Relaxed structures: P6/mmm LaCu2(0001) on R-3c Ti2O3(0001)

4 cells of LaCu2(0001) on 3 of Ti2O3(0001), with [2-1-10] along [10-10]; the film is strained by +2.9% and +2.9% in the plane and −4.3% along its normal. The learned potential PET-MAD placed the film on the substrate, for up to three pairs of terminations. DFT then relaxed up to 6 Å on each side of the interface, with the rest of the substrate held and the rest of the film rigid, and the same atoms of each slab alone.

The interface (24 Cu, 12 La, 54 O and 36 Ti atoms), relaxed in r2SCAN+rVV10:
126
Lattice="0 8.8162 0 -7.635 -4.4081 0 0 0 36" pbc="T T F"
Ti -7.632 1.467 6.522
Ti -2.542 1.467 6.522
Ti -5.087 5.875 6.522
O -6.003 -1.461 7.013
O -3.372 -0.062 7.016
O -5.893 1.516 7.021
O -0.802 1.516 7.021
O -3.458 2.947 7.013
O -5.917 4.346 7.016
O -0.827 4.346 7.016
O -3.348 5.924 7.021
O -0.913 7.355 7.013
Ti -5.089 -0.007 8.058
Ti -2.544 4.401 8.058
Ti 0.001 8.809 8.058
Ti -7.634 -1.466 8.199
Ti -2.544 -1.466 8.199
Ti -5.089 2.942 8.199
O -6.837 -2.971 9.29
O -4.241 -1.41 9.295
O -6.735 -0.035 9.297
O -1.645 -0.035 9.297
O -4.292 1.437 9.29
O -6.786 2.998 9.295
O -1.696 2.998 9.295
O -4.19 4.374 9.297
O -1.747 5.845 9.29
Ti -2.546 1.466 10.314
Ti -5.091 5.875 10.314
Ti -0.001 5.875 10.314
Ti -5.09 -0.002 10.584
Ti -2.545 4.406 10.584
Ti 0 8.814 10.584
O -5.891 -1.552 11.602
O -3.346 0.082 11.602
O -6.034 1.469 11.602
O -0.944 1.469 11.602
O -3.346 2.856 11.602
O -5.891 4.491 11.602
O -0.801 4.491 11.602
O -3.489 5.878 11.602
O -0.801 7.264 11.602
Ti -2.545 -1.469 12.594
Ti -5.09 2.939 12.594
Ti 0 2.939 12.594
Ti -5.09 -2.939 12.905
Ti -2.545 1.469 12.905
Ti 0 5.878 12.905
O -6.834 -2.856 13.897
O -4.146 -1.469 13.897
O -6.834 -0.083 13.897
O -1.744 -0.083 13.897
O -4.289 1.552 13.897
O -6.691 2.939 13.897
O -1.601 2.939 13.897
O -4.289 4.326 13.897
O -1.744 5.96 13.897
Ti -5.057 -0.003 14.926
Ti -7.632 4.387 14.881
Ti -2.559 4.423 14.908
Ti -7.624 -1.43 15.116
Ti -5.11 2.946 15.201
Ti -2.546 7.333 15.209
O -5.943 1.342 16.116
O -6.018 4.534 16.077
O -3.432 0.007 16.204
O -3.333 2.99 16.188
O -3.353 5.809 16.2
O -0.819 7.452 16.226
O -5.954 -1.388 16.334
O -0.734 1.455 16.291
O -0.902 4.316 16.285
Ti -2.618 1.486 17.27
Ti -5.131 5.766 17.349
Ti -7.506 1.669 17.37
Ti -5.046 0.155 17.517
Ti -7.506 4.396 17.526
Ti -2.597 4.399 17.46
Ti -7.552 -1.626 17.705
O -4.112 -1.454 18.468
O -6.826 0.024 18.512
O -4.179 1.654 18.471
O -1.704 2.953 18.542
O -1.604 5.709 18.463
O -1.681 0.334 18.634
O -4.205 4.46 18.637
O -6.618 -2.941 18.849
Ti -5.512 3.04 18.898
O -7.459 2.913 19.012
Ti -2.241 7.383 18.965
La -4.76 -2.499 20.548
La -3.066 2.304 20.526
La -0.176 5.073 20.576
La -0.159 0.284 20.825
Cu -2.156 7.112 21.61
Cu -5.769 2.716 21.675
Cu -5.183 0.388 22.306
Cu -2.732 4.824 22.474
Cu -2.648 0.429 22.644
Cu -6.583 -1.685 22.657
Cu -1.371 2.708 22.78
Cu -5.335 4.798 22.843
La -0.109 5.12 24.222
La -4.008 -1.67 24.342
La -0.204 0.459 24.437
La -3.975 2.699 24.37
Cu -6.549 -1.684 26.152
Cu -5.277 0.52 26.151
Cu -2.732 0.52 26.152
Cu -6.549 2.724 26.152
Cu -1.46 2.724 26.151
Cu -5.277 4.928 26.151
Cu -2.732 4.928 26.152
Cu -1.46 7.132 26.151
La -3.998 -1.683 28
La -0.18 0.522 28
La -3.998 2.726 28
La -0.18 4.93 28
Cu -6.544 -1.679 29.635
Cu -5.269 0.526 29.631
Cu -2.726 0.525 29.635
Cu -6.544 2.729 29.635
Cu -1.452 2.73 29.631
Cu -5.269 4.934 29.631
Cu -2.726 4.934 29.635
Cu -1.452 7.138 29.631

The strained slab of P6/mmm LaCu2(0001) alone (24 Cu and 12 La atoms), relaxed in r2SCAN+rVV10:
36
Lattice="0 8.8162 0 -7.635 -4.4081 0 0 0 22.4" pbc="T T F"
La -4.09 -1.825 6.741
La -0.272 0.379 6.741
La -4.09 2.583 6.741
La -0.272 4.788 6.741
Cu -6.632 -1.819 8.342
Cu -5.367 0.372 8.342
Cu -2.814 0.385 8.342
Cu -6.632 2.589 8.342
Cu -1.549 2.577 8.342
Cu -5.366 4.781 8.342
Cu -2.814 4.793 8.342
Cu -1.549 6.985 8.342
La -4.092 -1.829 10.243
La -0.275 0.376 10.243
La -4.092 2.58 10.243
La -0.275 4.784 10.243
Cu -6.634 -1.825 12.068
Cu -5.361 0.38 12.068
Cu -2.816 0.379 12.068
Cu -6.634 2.583 12.068
Cu -1.544 2.583 12.068
Cu -5.361 4.788 12.068
Cu -2.816 4.787 12.068
Cu -1.544 6.992 12.068
La -4.082 -1.823 13.916
La -0.265 0.381 13.916
La -4.082 2.585 13.916
La -0.265 4.789 13.916
Cu -5.354 0.386 15.547
Cu -1.536 2.59 15.547
Cu -5.354 4.794 15.547
Cu -1.536 6.998 15.547
Cu -6.628 -1.819 15.551
Cu -2.81 0.385 15.551
Cu -6.628 2.589 15.551
Cu -2.81 4.793 15.551

The interface (24 Cu, 12 La, 54 O and 36 Ti atoms), relaxed in r2SCAN+rVV10:
126
Lattice="0 8.8162 0 -7.635 -4.4081 0 0 0 38.4" pbc="T T F"
Ti -7.632 1.467 7.63
Ti -2.542 1.467 7.63
Ti -5.087 5.875 7.63
O -6.003 -1.461 8.121
O -3.372 -0.062 8.124
O -5.893 1.516 8.13
O -0.802 1.516 8.13
O -3.458 2.947 8.121
O -5.917 4.346 8.124
O -0.827 4.346 8.124
O -3.348 5.924 8.13
O -0.913 7.355 8.121
Ti -5.089 -0.007 9.166
Ti -2.544 4.401 9.166
Ti 0.001 8.809 9.166
Ti -7.634 -1.466 9.308
Ti -2.544 -1.466 9.308
Ti -5.089 2.942 9.308
O -6.837 -2.971 10.399
O -4.241 -1.41 10.404
O -6.735 -0.035 10.406
O -1.645 -0.035 10.406
O -4.292 1.437 10.399
O -6.786 2.998 10.404
O -1.696 2.998 10.404
O -4.19 4.374 10.406
O -1.747 5.845 10.399
Ti -2.546 1.466 11.422
Ti -5.091 5.875 11.422
Ti -0.001 5.875 11.422
Ti -5.09 -0.002 11.693
Ti -2.545 4.406 11.693
Ti 0 8.814 11.693
O -5.891 -1.552 12.711
O -3.346 0.082 12.711
O -6.034 1.469 12.711
O -0.944 1.469 12.711
O -3.346 2.856 12.711
O -5.891 4.491 12.711
O -0.801 4.491 12.711
O -3.489 5.878 12.711
O -0.801 7.264 12.711
Ti -2.545 -1.469 13.703
Ti -5.09 2.939 13.703
Ti 0 2.939 13.703
Ti -5.09 -2.939 14.014
Ti -2.545 1.469 14.014
Ti 0 5.878 14.014
O -6.834 -2.856 15.006
O -4.146 -1.469 15.006
O -6.834 -0.083 15.006
O -1.744 -0.083 15.006
O -4.289 1.552 15.006
O -6.691 2.939 15.006
O -1.601 2.939 15.006
O -4.289 4.326 15.006
O -1.744 5.96 15.006
Ti -5.092 0 15.991
Ti -2.544 4.408 15.993
Ti 0 8.815 15.99
Ti -2.546 -1.47 16.302
Ti -5.088 2.941 16.312
Ti -0.001 2.94 16.3
O -5.863 -1.422 17.271
O -3.47 0.039 17.283
O -5.918 1.395 17.3
O -0.839 1.384 17.274
O -3.335 2.995 17.303
O -6.011 4.428 17.301
O -0.925 4.447 17.274
O -3.383 5.794 17.288
O -0.775 7.396 17.281
Ti -5.079 -2.921 18.353
Ti -2.534 1.452 18.352
Ti -0.019 5.891 18.351
Ti -5.077 -0.015 18.558
Ti -0.011 0 18.559
Ti -2.534 4.424 18.562
O -6.727 -2.938 19.493
O -4.263 -1.531 19.542
O -1.736 0.05 19.535
O -6.805 0.061 19.49
O -1.725 2.889 19.49
O -1.628 5.884 19.545
O -4.164 1.45 19.561
O -6.838 2.881 19.565
O -4.257 4.487 19.569
Ti -7.63 -1.462 20.192
Ti -5.086 2.941 20.236
Ti -2.542 -1.464 20.374
Cu -5.017 -1.463 21.89
Cu -1.305 0.675 21.906
Cu -3.838 0.776 21.891
Cu -7.583 2.945 21.893
Cu -3.831 5.109 21.887
Cu -1.299 5.207 21.881
Cu -0.003 2.929 22.522
Cu -5.079 2.948 22.595
La -6.368 -3.657 23.72
La -6.369 0.718 23.729
La -2.522 2.957 23.722
La -2.539 7.349 23.735
Cu -7.626 -1.455 25.494
Cu -5.096 2.932 25.46
Cu -5.08 -1.474 25.645
Cu -3.81 0.737 25.637
Cu -1.275 0.74 25.633
Cu -3.814 5.149 25.632
Cu -0.005 7.359 25.64
Cu -1.279 5.152 25.654
La -6.363 -3.669 27.452
La -2.546 -1.465 27.452
La -6.363 0.739 27.452
La -2.546 2.943 27.452
Cu -7.624 -1.461 29.319
Cu -5.081 -1.461 29.32
Cu -3.806 0.743 29.319
Cu -1.263 0.743 29.32
Cu -7.624 2.947 29.319
Cu -5.081 2.947 29.32
Cu -3.806 5.151 29.319
Cu -1.263 5.151 29.32
La -6.353 -3.665 30.88
La -2.535 -1.461 30.88
La -6.353 0.743 30.88
La -2.535 2.948 30.88

The strained slab of P6/mmm LaCu2(0001) alone (24 Cu and 12 La atoms), relaxed in r2SCAN+rVV10:
36
Lattice="0 8.8162 0 -7.635 -4.4081 0 0 0 22.4" pbc="T T F"
Cu -7.627 -1.459 6.798
Cu -5.075 -1.447 6.801
Cu -3.809 0.745 6.799
Cu -1.257 0.757 6.796
Cu -7.627 2.949 6.796
Cu -5.074 2.962 6.799
Cu -3.809 5.153 6.801
Cu -1.258 5.165 6.798
La -6.353 -3.658 8.434
La -2.532 -1.453 8.434
La -6.352 0.751 8.434
La -2.533 2.954 8.434
Cu -5.088 -1.465 10.316
Cu -7.622 -1.445 10.318
Cu -1.271 0.739 10.32
Cu -3.804 0.759 10.318
Cu -5.088 2.943 10.318
Cu -7.622 2.963 10.32
Cu -1.271 5.147 10.318
Cu -3.804 5.167 10.316
La -6.359 -3.663 12.132
La -2.542 -1.459 12.132
La -6.359 0.745 12.132
La -2.542 2.949 12.132
Cu -7.62 -1.456 13.999
Cu -5.077 -1.456 14
Cu -3.802 0.749 13.999
Cu -1.259 0.749 14
Cu -7.62 2.953 13.999
Cu -5.077 2.953 14
Cu -3.802 5.157 13.999
Cu -1.259 5.157 14
La -6.349 -3.659 15.56
La -2.531 -1.455 15.56
La -6.349 0.749 15.56
La -2.531 2.953 15.56
